Relaxed structures: I4/mcm Ta5Si3(101) on Pnma Sr2Sn(100)

2 cells of Ta5Si3(101) on 2 of Sr2Sn(100), with [010] along [001]; the film is strained by +1.4% and −4.1% in the plane and +1.6% along its normal. The learned potential PET-MAD placed the film on the substrate, for up to three pairs of terminations. DFT then relaxed up to 6 Å on each side of the interface, with the rest of the substrate held and the rest of the film rigid, and the same atoms of each slab alone.

The interface (36 Si, 24 Sn, 48 Sr and 60 Ta atoms), relaxed in r2SCAN+rVV10:
168
Lattice="0 10.0776 0 -10.7009 0 0 0 0 51.2" pbc="T T F"
Sr -9.361 8.2 6.662
Sr -4.01 8.2 6.662
Sr -9.365 4.123 7.143
Sr -4.014 4.123 7.143
Sn -6.684 6.237 7.93
Sn -1.333 6.237 7.93
Sn -9.36 1.127 8.38
Sn -4.01 1.127 8.38
Sr -6.685 9.497 9.097
Sr -1.334 9.497 9.097
Sr -6.683 3.242 10.07
Sr -1.332 3.242 10.07
Sr -9.356 6.861 10.524
Sr -4.005 6.861 10.524
Sr -9.363 0.743 11.689
Sr -4.013 0.743 11.689
Sn -9.363 3.962 12.486
Sn -4.013 3.962 12.486
Sn -6.688 9 12.467
Sn -1.338 9 12.467
Sr -6.688 5.782 13.264
Sr -1.338 5.782 13.264
Sr -6.688 1.824 14.395
Sr -1.338 1.824 14.395
Sr -9.363 8.253 14.752
Sr -4.013 8.253 14.752
Sr -9.363 4.296 15.883
Sr -4.013 4.296 15.883
Sn -9.363 1.077 16.68
Sn -4.013 1.077 16.68
Sn -6.688 6.116 16.661
Sn -1.338 6.116 16.661
Sr -6.688 9.335 17.458
Sr -1.338 9.335 17.458
Sr -6.688 3.214 18.589
Sr -1.338 3.214 18.589
Sr -9.363 6.863 18.946
Sr -4.013 6.863 18.946
Sr -9.363 0.743 20.077
Sr -4.013 0.743 20.077
Sn -9.363 3.962 20.874
Sn -4.013 3.962 20.874
Sn -6.688 9 20.855
Sn -1.338 9 20.855
Sr -6.688 5.782 21.653
Sr -1.338 5.782 21.653
Sr -6.688 1.824 22.783
Sr -1.338 1.824 22.783
Sr -9.363 8.253 23.141
Sr -4.013 8.253 23.141
Sr -9.363 4.296 24.271
Sr -4.013 4.296 24.271
Sn -6.688 6.116 25.049
Sn -1.338 6.116 25.049
Sn -9.363 1.077 25.069
Sn -4.013 1.077 25.069
Sr -6.695 9.316 25.698
Sr -1.35 9.344 26.07
Sr -6.921 3.027 26.908
Sr -1.086 3.194 26.867
Sr -9.286 6.705 27.209
Sr -4.004 6.882 27.613
Sr -4.058 0.763 28.36
Sn -6.582 8.957 28.812
Sr -9.463 0.212 28.944
Sn -9.24 3.607 29.528
Sn -1.758 9.005 29.638
Sn -4.039 4.476 29.965
Sr -7.113 6.13 30.091
Sr -1.636 2.205 30.364
Sr -0.803 6.043 30.488
Sr -6.451 1.637 30.63
Ta -4.336 6.735 31.901
Ta -9.694 1.756 32.043
Ta -0.135 9.237 32.335
Si -9.124 7.222 32.406
Si -5.605 8.917 32.376
Si -3.784 2.148 32.49
Ta -5.516 4.126 32.507
Ta -3.119 9.599 32.494
Si -0.287 3.865 32.637
Ta -8.497 4.534 32.615
Ta -2.723 4.627 32.928
Ta -8.063 9.643 32.871
Si -2.203 7.244 33.152
Si -7.572 2.192 33.296
Ta -6.769 6.735 33.445
Ta -1.439 1.687 33.558
Ta -5.468 0.991 34.08
Ta -0.122 6.069 34.092
Si -10.03 0.531 34.485
Si -4.688 5.616 34.5
Ta -4.222 8.208 34.769
Ta -1.262 8.933 34.822
Ta -9.582 3.143 34.85
Ta -6.598 3.909 34.898
Si -6.635 8.916 34.926
Si -1.299 3.902 34.973
Ta -3.756 3.146 35.108
Ta -9.094 8.189 35.067
Si -3.255 0.516 35.358
Si -8.602 5.566 35.354
Ta -7.84 1.039 35.784
Ta -2.502 6.104 35.767
Ta -1.178 1.676 36.419
Ta -6.511 6.72 36.393
Si -5.766 2.233 36.804
Si -0.406 7.284 36.763
Ta -10.645 4.678 37.09
Ta -5.287 9.703 37.07
Ta -7.713 3.929 37.218
Si -2.368 3.885 37.238
Si -7.712 8.911 37.223
Ta -2.354 8.966 37.194
Ta -4.795 4.665 37.374
Ta -10.145 9.704 37.374
Si -9.668 2.234 37.641
Si -4.317 7.273 37.641
Ta -3.562 1.69 38.049
Ta -8.913 6.729 38.049
Ta -7.609 1.062 38.697
Ta -2.259 6.101 38.697
Si -1.505 0.52 39.111
Si -6.855 5.559 39.111
Ta -1.028 3.128 39.368
Ta -6.379 8.167 39.368
Ta -8.816 3.87 39.522
Si -3.466 3.912 39.523
Ta -3.465 8.909 39.522
Si -8.817 8.95 39.523
Ta -5.901 3.127 39.673
Ta -0.55 8.166 39.673
Si -5.409 0.521 39.955
Si -0.058 5.56 39.955
Ta -9.993 1.086 40.309
Ta -4.642 6.125 40.309
Ta -3.326 1.707 40.971
Ta -8.677 6.746 40.971
Si -7.908 2.261 41.379
Si -2.558 7.3 41.379
Ta -2.086 4.683 41.603
Ta -7.436 9.721 41.603
Si -4.547 3.891 41.771
Si -9.898 8.929 41.771
Ta -9.884 3.951 41.881
Ta -4.533 8.989 41.881
Ta -6.949 4.693 41.969
Ta -1.598 9.732 41.969
Si -1.091 2.248 42.176
Si -6.442 7.287 42.176
Ta -5.713 1.711 42.706
Ta -0.362 6.75 42.706
Ta -9.709 1.044 43.219
Ta -4.359 6.083 43.219
Ta -3.083 3.084 43.738
Ta -8.433 8.123 43.738
Si -3.734 0.512 43.892
Si -9.085 5.551 43.892
Ta -7.997 3.159 44.051
Ta -2.647 8.198 44.051
Ta -0.31 3.667 44.237
Si -5.514 3.862 44.249
Ta -5.66 8.705 44.237
Si -0.164 8.9 44.249
Si -7.442 0.486 44.329
Si -2.091 5.525 44.329
Ta -1.358 1.036 44.617
Ta -6.708 6.075 44.617

The strained slab of I4/mcm Ta5Si3(101) alone (36 Si and 60 Ta atoms), relaxed in r2SCAN+rVV10:
96
Lattice="0 10.0776 0 -10.7009 0 0 0 0 25.6" pbc="T T F"
Ta -9.773 1.659 6.51
Ta -4.422 6.698 6.51
Si -3.721 2.202 6.858
Si -0.247 3.906 6.888
Ta -5.46 4.091 6.933
Si -9.072 7.241 6.858
Si -5.598 8.944 6.888
Ta -0.109 9.129 6.933
Ta -8.483 4.597 7.086
Ta -3.133 9.635 7.086
Si -7.496 2.215 7.425
Ta -2.714 4.624 7.371
Si -2.145 7.253 7.425
Ta -8.065 9.663 7.371
Ta -1.419 1.708 7.906
Ta -6.769 6.747 7.906
Ta -5.47 1.018 8.47
Ta -0.12 6.057 8.47
Si -10.063 0.522 8.966
Si -4.713 5.56 8.966
Ta -9.574 3.131 9.187
Ta -4.224 8.17 9.187
Ta -6.624 3.855 9.274
Ta -1.274 8.893 9.274
Si -1.272 3.889 9.375
Si -6.622 8.928 9.375
Ta -3.737 3.127 9.533
Ta -9.088 8.166 9.533
Si -3.248 0.504 9.768
Si -8.599 5.542 9.768
Ta -7.839 1.035 10.194
Ta -2.488 6.074 10.194
Ta -1.162 1.667 10.837
Ta -6.513 6.706 10.837
Si -5.754 2.225 11.199
Si -0.404 7.264 11.199
Ta -10.632 4.665 11.504
Ta -5.281 9.704 11.504
Ta -7.696 3.925 11.635
Ta -2.345 8.964 11.635
Si -2.353 3.875 11.653
Si -7.704 8.914 11.653
Ta -4.787 4.661 11.797
Ta -10.138 9.7 11.797
Si -9.661 2.23 12.063
Si -4.31 7.269 12.063
Ta -3.555 1.686 12.471
Ta -8.905 6.725 12.471
Ta -7.602 1.058 13.119
Ta -2.252 6.097 13.119
Si -1.497 0.516 13.533
Si -6.848 5.554 13.533
Ta -1.021 3.124 13.791
Ta -6.372 8.163 13.791
Ta -8.808 3.866 13.944
Si -3.459 3.907 13.946
Si -8.809 8.946 13.946
Ta -3.458 8.905 13.944
Ta -5.893 3.123 14.096
Ta -0.543 8.162 14.096
Si -5.401 0.517 14.377
Si -0.051 5.556 14.377
Ta -9.985 1.082 14.731
Ta -4.635 6.121 14.731
Ta -3.319 1.703 15.394
Ta -8.669 6.742 15.394
Si -7.901 2.257 15.801
Si -2.551 7.296 15.801
Ta -2.078 4.678 16.026
Ta -7.429 9.717 16.026
Si -4.54 3.886 16.193
Si -9.89 8.925 16.193
Ta -9.876 3.946 16.303
Ta -4.526 8.985 16.303
Ta -6.941 4.689 16.392
Ta -1.591 9.728 16.392
Si -1.084 2.244 16.598
Si -6.434 7.283 16.598
Ta -5.705 1.707 17.129
Ta -0.355 6.746 17.129
Ta -9.702 1.04 17.641
Ta -4.351 6.079 17.641
Ta -3.075 3.08 18.16
Ta -8.426 8.119 18.16
Si -3.727 0.508 18.315
Si -9.077 5.547 18.315
Ta -7.99 3.155 18.473
Ta -2.64 8.194 18.473
Ta -0.302 3.662 18.66
Si -5.507 3.858 18.672
Ta -5.653 8.701 18.66
Si -0.156 8.896 18.672
Si -7.434 0.482 18.751
Si -2.084 5.521 18.751
Ta -1.35 1.032 19.04
Ta -6.701 6.071 19.04

The interface (36 Si, 24 Sn, 48 Sr and 60 Ta atoms), relaxed in r2SCAN+rVV10:
168
Lattice="0 10.0776 0 -10.7009 0 0 0 0 51.2" pbc="T T F"
Sr -9.361 8.2 6.791
Sr -4.01 8.2 6.791
Sr -9.365 4.123 7.273
Sr -4.014 4.123 7.273
Sn -6.684 6.237 8.059
Sn -1.333 6.237 8.059
Sn -9.36 1.127 8.509
Sn -4.01 1.127 8.509
Sr -6.685 9.497 9.227
Sr -1.334 9.497 9.227
Sr -6.683 3.242 10.2
Sr -1.332 3.242 10.2
Sr -9.356 6.861 10.653
Sr -4.005 6.861 10.653
Sr -9.363 0.743 11.818
Sr -4.013 0.743 11.818
Sn -9.363 3.962 12.616
Sn -4.013 3.962 12.616
Sn -6.688 9 12.596
Sn -1.338 9 12.596
Sr -6.688 5.782 13.394
Sr -1.338 5.782 13.394
Sr -6.688 1.824 14.524
Sr -1.338 1.824 14.524
Sr -9.363 8.253 14.882
Sr -4.013 8.253 14.882
Sr -9.363 4.296 16.012
Sr -4.013 4.296 16.012
Sn -9.363 1.077 16.81
Sn -4.013 1.077 16.81
Sn -6.688 6.116 16.79
Sn -1.338 6.116 16.79
Sr -6.688 9.335 17.588
Sr -1.338 9.335 17.588
Sr -6.688 3.214 18.718
Sr -1.338 3.214 18.718
Sr -9.363 6.863 19.076
Sr -4.013 6.863 19.076
Sr -9.363 0.743 20.206
Sr -4.013 0.743 20.206
Sn -9.363 3.962 21.004
Sn -4.013 3.962 21.004
Sn -6.688 9 20.984
Sn -1.338 9 20.984
Sr -6.688 5.782 21.782
Sr -1.338 5.782 21.782
Sr -6.688 1.824 22.912
Sr -1.338 1.824 22.912
Sr -9.363 8.253 23.27
Sr -4.013 8.253 23.27
Sr -9.363 4.296 24.4
Sr -4.013 4.296 24.4
Sn -9.363 1.077 25.198
Sn -4.013 1.077 25.198
Sn -6.688 6.116 25.178
Sn -1.338 6.116 25.178
Sr -6.672 9.332 26.114
Sr -1.358 9.3 26.073
Sr -1.364 3.083 26.806
Sr -6.656 3.177 26.826
Sr -3.994 6.711 27.335
Sr -9.238 6.785 27.659
Sr -9.455 0.676 28.563
Sn -3.924 3.692 28.814
Sr -3.985 0.209 29.069
Sn -9.128 3.985 29.511
Sn -7.054 8.93 29.469
Sn -1.222 8.812 29.652
Sr -1.359 5.617 29.919
Sr -6.491 2.017 30.101
Sr -6.306 5.915 30.219
Sr -0.993 2.083 30.518
Ta -9.632 8.256 31.436
Ta -4.151 3.369 31.641
Ta -3.013 7.863 32.059
Ta -8.481 2.784 32.16
Ta -9.492 5.368 32.502
Ta -4.16 0.314 32.613
Si -9.573 0.499 32.564
Ta -7.135 9.725 32.57
Si -4.211 5.637 32.722
Si -7.651 7.12 32.671
Si -2.381 2.085 32.935
Ta -1.857 4.658 32.943
Si -0.789 7.078 33.128
Ta -1.264 9.711 33.083
Si -6.14 2.061 33.164
Ta -6.598 4.656 33.173
Ta -0.025 2.61 33.748
Ta -5.398 7.7 33.7
Ta -9.443 8.325 34.281
Ta -4.131 3.308 34.444
Si -8.694 3.853 34.693
Si -3.313 8.855 34.675
Ta -8.196 1.184 34.908
Ta -5.253 0.472 35.046
Ta -10.612 5.523 35.038
Ta -2.852 6.254 35.019
Si -10.604 0.418 35.146
Si -5.273 5.513 35.18
Ta -7.724 6.259 35.326
Ta -2.369 1.175 35.378
Si -7.228 8.873 35.541
Si -1.849 3.824 35.583
Ta -6.504 3.274 35.973
Ta -1.118 8.318 35.95
Ta -10.479 2.645 36.617
Ta -5.15 7.704 36.614
Si -4.407 2.097 37.002
Si -9.743 7.137 36.981
Ta -3.896 4.704 37.276
Ta -9.247 9.742 37.276
Ta -6.332 0.409 37.428
Si -0.983 0.451 37.429
Ta -0.982 5.448 37.428
Si -6.333 5.489 37.429
Ta -8.77 4.705 37.578
Ta -3.42 9.744 37.578
Si -8.293 2.097 37.845
Si -2.943 7.136 37.845
Ta -2.188 2.641 38.253
Ta -7.538 7.68 38.253
Ta -6.235 3.269 38.901
Ta -0.884 8.308 38.901
Si -0.13 3.812 39.315
Si -5.48 8.851 39.315
Ta -10.355 1.203 39.572
Ta -5.004 6.242 39.572
Si -2.084 0.419 39.708
Ta -7.433 0.458 39.726
Si -7.434 5.458 39.708
Ta -2.083 5.497 39.726
Ta -4.505 1.208 39.856
Ta -9.855 6.247 39.856
Si -4.036 3.813 40.14
Si -9.386 8.851 40.14
Ta -8.607 3.247 40.518
Ta -3.257 8.286 40.518
Ta -1.968 2.627 41.192
Ta -7.318 7.666 41.192
Si -6.521 2.073 41.593
Si -1.171 7.112 41.593
Ta -6.088 4.682 41.806
Ta -0.738 9.721 41.806
Ta -8.519 0.386 42.042
Si -3.181 0.44 41.983
Ta -3.169 5.424 42.042
Si -8.532 5.479 41.983
Ta -0.238 4.674 42.107
Ta -5.589 9.713 42.107
Si -10.437 2.065 42.345
Si -5.086 7.104 42.345
Ta -4.324 2.665 42.922
Ta -9.675 7.704 42.922
Ta -8.389 3.206 43.434
Ta -3.038 8.245 43.434
Ta -1.714 1.233 43.941
Si -2.186 3.839 43.945
Ta -7.064 6.272 43.941
Si -7.536 8.878 43.945
Ta -6.607 1.271 44.215
Ta -1.256 6.31 44.215
Si -4.178 0.382 44.297
Si -9.528 5.421 44.297
Ta -9.577 0.556 44.362
Ta -4.226 5.595 44.362
Si -6.116 3.878 44.51
Si -0.765 8.916 44.51

The strained slab of I4/mcm Ta5Si3(101) alone (36 Si and 60 Ta atoms), relaxed in r2SCAN+rVV10:
96
Lattice="0 10.0776 0 -10.7009 0 0 0 0 25.92" pbc="T T F"
Ta -4.492 3.137 6.566
Ta -9.843 8.176 6.566
Ta -8.373 2.742 7.035
Ta -3.022 7.781 7.035
Si -2.267 2.104 7.295
Si -7.617 7.143 7.295
Si -9.551 0.463 7.423
Si -4.2 5.502 7.423
Ta -4.109 0.289 7.527
Ta -9.459 5.327 7.527
Ta -1.762 4.681 7.634
Ta -7.112 9.719 7.634
Ta -6.629 4.703 7.95
Ta -1.279 9.742 7.95
Si -6.189 2.063 8.19
Si -0.839 7.102 8.19
Ta -0.009 2.598 8.504
Ta -5.359 7.637 8.504
Ta -4.079 3.28 9.176
Ta -9.43 8.319 9.176
Si -8.655 3.787 9.55
Si -3.304 8.825 9.55
Ta -8.204 1.158 9.798
Ta -2.854 6.197 9.798
Ta -5.223 0.426 9.927
Ta -10.573 5.465 9.927
Si -10.61 0.411 9.995
Si -5.26 5.449 9.995
Ta -2.352 1.177 10.161
Ta -7.703 6.215 10.161
Si -1.839 3.794 10.379
Si -7.189 8.833 10.379
Ta -6.475 3.241 10.826
Ta -1.125 8.28 10.826
Ta -10.474 2.626 11.45
Ta -5.124 7.665 11.45
Si -4.387 2.071 11.847
Si -9.737 7.109 11.847
Ta -3.89 4.675 12.118
Ta -9.241 9.713 12.118
Ta -6.326 0.38 12.271
Si -0.977 0.422 12.271
Ta -0.976 5.419 12.271
Si -6.327 5.46 12.271
Ta -8.764 4.676 12.421
Ta -3.414 9.715 12.421
Si -8.287 2.068 12.688
Si -2.937 7.107 12.688
Ta -2.182 2.612 13.095
Ta -7.532 7.651 13.095
Ta -6.229 3.24 13.744
Ta -0.878 8.279 13.744
Si -0.124 3.783 14.157
Si -5.474 8.822 14.157
Ta -10.349 1.174 14.415
Ta -4.998 6.213 14.415
Ta -7.427 0.429 14.568
Si -2.078 0.39 14.55
Si -7.428 5.429 14.55
Ta -2.077 5.468 14.568
Ta -4.499 1.179 14.698
Ta -9.85 6.218 14.698
Si -4.03 3.784 14.982
Si -9.38 8.822 14.982
Ta -8.601 3.218 15.36
Ta -3.251 8.257 15.36
Ta -1.962 2.598 16.034
Ta -7.312 7.637 16.034
Si -6.515 2.044 16.435
Si -1.165 7.083 16.435
Ta -6.082 4.653 16.648
Ta -0.732 9.692 16.648
Si -3.175 0.411 16.826
Si -8.526 5.45 16.826
Ta -8.513 0.357 16.885
Ta -0.232 4.645 16.949
Ta -3.163 5.395 16.885
Ta -5.583 9.684 16.949
Si -10.431 2.036 17.187
Si -5.08 7.075 17.187
Ta -4.318 2.636 17.765
Ta -9.668 7.675 17.765
Ta -8.383 3.177 18.276
Ta -3.032 8.216 18.276
Ta -1.708 1.204 18.783
Si -2.18 3.81 18.787
Ta -7.058 6.243 18.783
Si -7.53 8.849 18.787
Si -4.172 0.353 19.139
Ta -6.601 1.242 19.058
Si -9.522 5.392 19.139
Ta -1.25 6.281 19.058
Ta -9.571 0.527 19.204
Ta -4.221 5.566 19.204
Si -6.11 3.849 19.353
Si -0.759 8.887 19.353

The interface (36 Si, 24 Sn, 48 Sr and 60 Ta atoms), relaxed in r2SCAN+rVV10:
168
Lattice="0 10.0776 0 -10.7009 0 0 0 0 51.84" pbc="T T F"
Sr -9.361 8.2 6.701
Sr -4.01 8.2 6.701
Sr -9.365 4.123 7.183
Sr -4.014 4.123 7.183
Sn -6.684 6.237 7.969
Sn -1.333 6.237 7.969
Sn -9.36 1.127 8.419
Sn -4.01 1.127 8.419
Sr -6.685 9.497 9.137
Sr -1.334 9.497 9.137
Sr -6.683 3.242 10.11
Sr -1.332 3.242 10.11
Sr -9.356 6.861 10.563
Sr -4.005 6.861 10.563
Sr -9.363 0.743 11.728
Sr -4.013 0.743 11.728
Sn -9.363 3.962 12.526
Sn -4.013 3.962 12.526
Sn -6.688 9 12.506
Sn -1.338 9 12.506
Sr -6.688 5.782 13.304
Sr -1.338 5.782 13.304
Sr -6.688 1.824 14.434
Sr -1.338 1.824 14.434
Sr -9.363 8.253 14.792
Sr -4.013 8.253 14.792
Sr -9.363 4.296 15.922
Sr -4.013 4.296 15.922
Sn -9.363 1.077 16.72
Sn -4.013 1.077 16.72
Sn -6.688 6.116 16.7
Sn -1.338 6.116 16.7
Sr -6.688 9.335 17.498
Sr -1.338 9.335 17.498
Sr -6.688 3.214 18.628
Sr -1.338 3.214 18.628
Sr -9.363 6.863 18.986
Sr -4.013 6.863 18.986
Sr -9.363 0.743 20.116
Sr -4.013 0.743 20.116
Sn -9.363 3.962 20.914
Sn -4.013 3.962 20.914
Sn -6.688 9 20.894
Sn -1.338 9 20.894
Sr -6.688 5.782 21.692
Sr -1.338 5.782 21.692
Sr -6.688 1.824 22.822
Sr -1.338 1.824 22.822
Sr -9.363 8.253 23.18
Sr -4.013 8.253 23.18
Sr -9.363 4.296 24.31
Sr -4.013 4.296 24.31
Sn -9.363 1.077 25.108
Sn -4.013 1.077 25.108
Sn -6.688 6.116 25.088
Sn -1.338 6.116 25.088
Sr -1.362 9.34 25.823
Sr -6.709 9.311 26.058
Sr -6.275 3.089 26.932
Sr -1.702 3.136 27.272
Sr -4.042 6.855 27.264
Sr -9.589 6.672 27.821
Sr -9.475 0.732 28.274
Sn -1.211 8.894 28.984
Sn -7.035 8.895 29.398
Sn -4.143 3.674 29.646
Sr -4.092 0.298 29.765
Sn -10.293 4.011 29.961
Sr -2.383 6.487 30.546
Sr -7.378 2.102 30.599
Sr -6.368 6.026 30.698
Sr -0.855 1.241 31.057
Ta -7.181 8.949 32.331
Ta -1.823 3.927 32.41
Si -10.679 5.781 32.371
Ta -4.688 3.251 32.526
Ta -10.066 8.343 32.532
Si -1.958 9.011 32.523
Si -5.391 0.713 32.551
Ta -9.603 3.433 32.828
Si -7.136 4.118 32.763
Ta -4.395 8.343 32.941
Si -9.213 0.747 33.017
Si -3.965 5.73 33.112
Ta -8.487 6.266 33.545
Ta -3.083 1.17 33.56
Ta -1.783 6.855 34.045
Ta -7.145 1.861 34.12
Si -0.945 2.353 34.297
Si -6.392 7.414 34.49
Ta -0.533 9.827 34.668
Ta -2.882 4.039 34.815
Ta -8.287 9.126 34.796
Ta -5.855 4.79 34.869
Si -2.931 9.048 34.926
Si -8.29 4.045 34.962
Ta -0.047 4.791 35.05
Ta -5.395 9.829 35.089
Si -4.89 2.372 35.315
Si -10.267 7.43 35.283
Ta -9.529 1.841 35.71
Ta -4.153 6.874 35.706
Ta -2.825 1.206 36.368
Ta -8.19 6.266 36.395
Si -7.434 0.664 36.749
Si -2.071 5.697 36.745
Ta -1.582 8.297 37.038
Ta -6.948 3.259 37.069
Si -9.38 4.05 37.195
Ta -4.008 4.005 37.165
Ta -9.374 9.04 37.15
Si -4.016 9.082 37.199
Ta -6.466 8.321 37.35
Ta -1.108 3.278 37.354
Si -0.622 0.66 37.602
Si -5.972 5.699 37.602
Ta -5.217 1.204 38.009
Ta -10.568 6.243 38.009
Ta -9.264 1.832 38.657
Ta -3.914 6.87 38.657
Si -3.159 2.374 39.071
Si -8.51 7.413 39.071
Ta -8.034 4.804 39.329
Ta -2.683 9.843 39.329
Si -10.472 4.021 39.484
Ta -5.12 4.062 39.482
Ta -10.471 9.101 39.482
Si -5.121 9.06 39.484
Ta -2.205 4.806 39.634
Ta -7.555 9.844 39.634
Si -7.08 2.376 39.9
Si -1.729 7.415 39.9
Ta -0.964 1.816 40.276
Ta -6.314 6.855 40.276
Ta -4.974 1.202 40.926
Ta -10.324 6.241 40.926
Si -9.602 0.644 41.347
Si -4.251 5.683 41.347
Ta -9.099 3.255 41.578
Ta -3.748 8.294 41.578
Si -0.838 4.033 41.74
Si -6.189 9.072 41.74
Ta -6.218 4.007 41.806
Ta -0.868 9.046 41.806
Ta -3.24 3.265 41.928
Ta -8.591 8.304 41.928
Si -2.782 0.64 42.19
Si -8.132 5.679 42.19
Ta -7.378 1.158 42.577
Ta -2.028 6.197 42.577
Ta -0.706 1.837 43.206
Ta -6.056 6.876 43.206
Si -5.285 2.423 43.587
Si -10.635 7.462 43.587
Ta -10.167 4.826 43.76
Ta -4.817 9.864 43.76
Ta -4.281 4.821 44.054
Ta -9.631 9.859 44.054
Ta -7.302 4.132 44.205
Ta -1.951 9.171 44.205
Si -1.854 3.947 44.37
Si -7.204 8.985 44.37
Si -9.184 2.377 44.47
Si -3.833 7.416 44.47
Ta -3.076 1.727 44.671
Ta -8.427 6.766 44.671
Ta -6.965 1.287 45.188
Ta -1.615 6.326 45.188

The strained slab of I4/mcm Ta5Si3(101) alone (36 Si and 60 Ta atoms), relaxed in r2SCAN+rVV10:
96
Lattice="0 10.0776 0 -10.7009 0 0 0 0 25.92" pbc="T T F"
Si -5.298 0.603 6.562
Si -10.648 5.642 6.562
Ta -1.818 3.912 6.698
Si -7.221 4.077 6.744
Ta -7.168 8.95 6.698
Si -1.87 9.116 6.744
Ta -4.791 3.195 6.803
Ta -10.142 8.234 6.803
Ta -9.693 3.251 7.088
Ta -4.343 8.29 7.088
Si -9.221 0.6 7.166
Si -3.871 5.639 7.167
Ta -3.018 1.245 7.618
Ta -8.369 6.283 7.618
Ta -7.122 1.802 8.143
Ta -1.772 6.841 8.143
Si -0.998 2.378 8.728
Si -6.349 7.417 8.728
Ta -5.839 4.779 8.931
Ta -0.488 9.818 8.931
Ta -2.905 4.061 9.026
Ta -8.255 9.1 9.026
Si -8.263 4.017 9.051
Si -2.912 9.056 9.051
Ta -0.012 4.784 9.228
Ta -5.362 9.823 9.228
Si -4.909 2.364 9.44
Si -10.26 7.403 9.44
Ta -9.467 1.818 9.876
Ta -4.117 6.857 9.876
Ta -2.843 1.208 10.527
Ta -8.193 6.246 10.527
Si -7.409 0.653 10.927
Si -2.059 5.692 10.927
Ta -6.941 3.252 11.194
Ta -1.591 8.29 11.194
Si -9.365 4.033 11.35
Ta -4.017 3.983 11.332
Ta -9.368 9.022 11.332
Si -4.015 9.072 11.35
Ta -1.1 3.267 11.5
Ta -6.451 8.306 11.5
Si -0.618 0.645 11.762
Si -5.969 5.684 11.762
Ta -5.213 1.19 12.17
Ta -10.564 6.228 12.17
Ta -9.26 1.817 12.818
Ta -3.91 6.856 12.818
Si -3.156 2.36 13.232
Si -8.506 7.399 13.232
Ta -8.03 4.79 13.489
Ta -2.68 9.829 13.489
Si -10.468 4.007 13.645
Ta -5.117 4.048 13.643
Si -5.117 9.046 13.645
Ta -10.467 9.087 13.643
Ta -2.201 4.791 13.795
Ta -7.552 9.83 13.795
Si -7.076 2.362 14.06
Si -1.726 7.401 14.06
Ta -0.96 1.802 14.437
Ta -6.311 6.84 14.437
Ta -4.97 1.188 15.087
Ta -10.321 6.227 15.087
Si -9.598 0.63 15.508
Si -4.248 5.669 15.508
Ta -9.095 3.241 15.739
Ta -3.744 8.28 15.739
Si -0.834 4.019 15.901
Si -6.185 9.058 15.901
Ta -6.214 3.993 15.966
Ta -0.864 9.032 15.966
Ta -3.237 3.251 16.089
Ta -8.587 8.29 16.089
Si -2.778 0.626 16.351
Si -8.129 5.665 16.351
Ta -7.374 1.144 16.738
Ta -2.024 6.182 16.738
Ta -0.702 1.823 17.367
Ta -6.053 6.861 17.367
Si -5.281 2.409 17.747
Si -10.631 7.448 17.747
Ta -10.163 4.811 17.921
Ta -4.813 9.85 17.921
Ta -4.277 4.806 18.215
Ta -9.628 9.845 18.215
Ta -7.298 4.118 18.365
Ta -1.947 9.157 18.365
Si -1.85 3.932 18.53
Si -7.201 8.971 18.53
Si -9.18 2.363 18.631
Si -3.829 7.402 18.631
Ta -3.072 1.713 18.832
Ta -8.423 6.751 18.832
Ta -6.962 1.273 19.348
Ta -1.611 6.312 19.348
